Relaxed structures: In(101) on NaCl(001) (rock salt structure)

The metal film is strained to fit the substrate, and the learned potential PET-MAD placed it. DFT then relaxed the substrate's upper half and the film's two nearest planes, with the rest of the film rigid.

The strained film alone (52 In atoms), relaxed in r2SCAN+rVV10:
52
Lattice="3.9366 7.8732 0 -11.8098 7.8732 0 0 0 28.3349" pbc="T T F"
In 0.099 4.361 14.748
In -0.771 7.407 14.734
In -4.116 8.002 14.714
In -8.353 11.64 14.715
In -3.246 4.965 14.824
In 2.546 6.802 14.803
In -7.481 8.599 14.778
In -1.709 10.433 14.844
In -5.017 11.043 14.763
In -2.33 1.947 14.879
In -6.574 5.582 14.876
In -10.812 9.21 14.853
In -5.958 14.061 14.864
In -0.5 2.497 17.439
In -3.849 3.089 17.448
In 1.932 4.891 17.413
In -1.39 5.514 17.414
In -4.735 6.132 17.433
In -8.083 6.73 17.444
In 0.995 7.914 17.434
In -2.322 8.515 17.418
In -5.634 9.139 17.411
In -8.964 9.762 17.42
In -3.247 11.552 17.44
In -6.57 12.15 17.424
In -7.484 15.195 17.444
In 1.3 3.063 19.948
In -2.031 3.668 19.948
In -5.362 4.274 19.948
In 0.392 6.091 19.948
In -2.939 6.697 19.948
In -6.27 7.302 19.948
In -9.601 7.908 19.948
In 2.814 8.513 19.948
In -0.516 9.119 19.948
In -3.847 9.725 19.948
In -7.178 10.33 19.948
In -4.756 12.753 19.948
In -8.087 13.358 19.948
In -0.299 4.215 22.648
In -3.63 4.821 22.648
In -6.961 5.426 22.648
In 2.123 6.638 22.648
In -1.207 7.243 22.648
In -4.538 7.849 22.648
In -7.869 8.455 22.648
In -11.2 9.06 22.648
In 1.215 9.666 22.648
In -2.116 10.272 22.648
In -5.447 10.877 22.648
In -8.778 11.483 22.648
In -6.355 13.905 22.648

The substrate's slab alone (24 Cl and 24 Na atoms), relaxed in r2SCAN+rVV10:
48
Lattice="3.9366 7.8732 0 -11.8098 7.8732 0 0 0 28.3349" pbc="T T F"
Cl 0.001 0 5.5
Cl -3.935 3.937 5.5
Cl 0.001 3.937 5.5
Cl -7.872 7.873 5.5
Cl -3.935 7.873 5.5
Cl 0.001 7.873 5.5
Cl -7.872 11.81 5.5
Cl -3.935 11.81 5.5
Na -1.966 1.969 5.595
Na -5.903 5.905 5.595
Na -1.966 5.905 5.595
Na 1.97 5.905 5.595
Na -9.84 9.842 5.595
Na -5.903 9.842 5.595
Na -1.966 9.842 5.595
Na -5.903 13.779 5.595
Na 0 0 8.342
Cl -1.968 1.968 8.342
Na -3.937 3.937 8.342
Na 0 3.937 8.342
Cl -5.905 5.905 8.342
Cl -1.968 5.905 8.342
Cl 1.968 5.905 8.342
Na -7.873 7.873 8.342
Na -3.937 7.873 8.342
Na 0 7.873 8.342
Cl -9.841 9.841 8.342
Cl -5.905 9.842 8.342
Cl -1.968 9.842 8.342
Na -7.873 11.81 8.342
Na -3.937 11.81 8.342
Cl -5.905 13.778 8.342
Na -1.956 1.976 11.089
Na -5.893 5.913 11.089
Na -1.956 5.913 11.089
Na 1.98 5.913 11.089
Na -9.83 9.849 11.089
Na -5.893 9.849 11.089
Na -1.956 9.849 11.089
Na -5.893 13.786 11.089
Cl -3.926 3.943 11.181
Cl 0.01 3.943 11.181
Cl -11.8 7.88 11.181
Cl -7.863 7.88 11.181
Cl -3.926 7.88 11.181
Cl 0.01 7.88 11.181
Cl -7.863 11.816 11.181
Cl -3.926 11.816 11.181

The strained film alone (52 In atoms), relaxed in r2SCAN+rVV10:
52
Lattice="3.9366 7.8732 0 -11.8098 7.8732 0 0 0 28.3349" pbc="T T F"
In -2.344 2.004 13.766
In 0.079 4.427 13.766
In -3.252 5.032 13.766
In -6.583 5.638 13.766
In 2.501 6.849 13.766
In -0.83 7.455 13.766
In -4.16 8.06 13.766
In -7.491 8.666 13.766
In -10.822 9.272 13.766
In -1.738 10.483 13.766
In -5.069 11.089 13.766
In -8.4 11.694 13.766
In -5.977 14.117 13.766
In -0.535 2.54 16.368
In -3.866 3.146 16.368
In 1.888 4.963 16.368
In -1.443 5.569 16.368
In -4.774 6.174 16.368
In -8.105 6.78 16.368
In 0.979 7.991 16.368
In -2.352 8.597 16.368
In -5.682 9.202 16.368
In -9.013 9.808 16.368
In -3.26 11.625 16.368
In -6.591 12.23 16.368
In -7.499 15.259 16.368
In 1.25 3.117 18.868
In -2.081 3.723 18.868
In -5.412 4.328 18.868
In 0.342 6.145 18.868
In -2.989 6.751 18.868
In -6.32 7.356 18.868
In -9.651 7.962 18.868
In 2.764 8.568 18.868
In -0.567 9.173 18.868
In -3.898 9.779 18.868
In -7.229 10.385 18.868
In -4.806 12.807 18.868
In -8.137 13.413 18.868
In 0.559 1.241 21.567
In -2.772 1.847 21.567
In -0.349 4.27 21.567
In -3.68 4.875 21.567
In -7.011 5.481 21.567
In 2.073 6.692 21.567
In -1.258 7.298 21.567
In -4.589 7.903 21.567
In -7.92 8.509 21.567
In -2.166 10.326 21.567
In -5.497 10.931 21.567
In -8.828 11.537 21.567
In -6.405 13.96 21.567
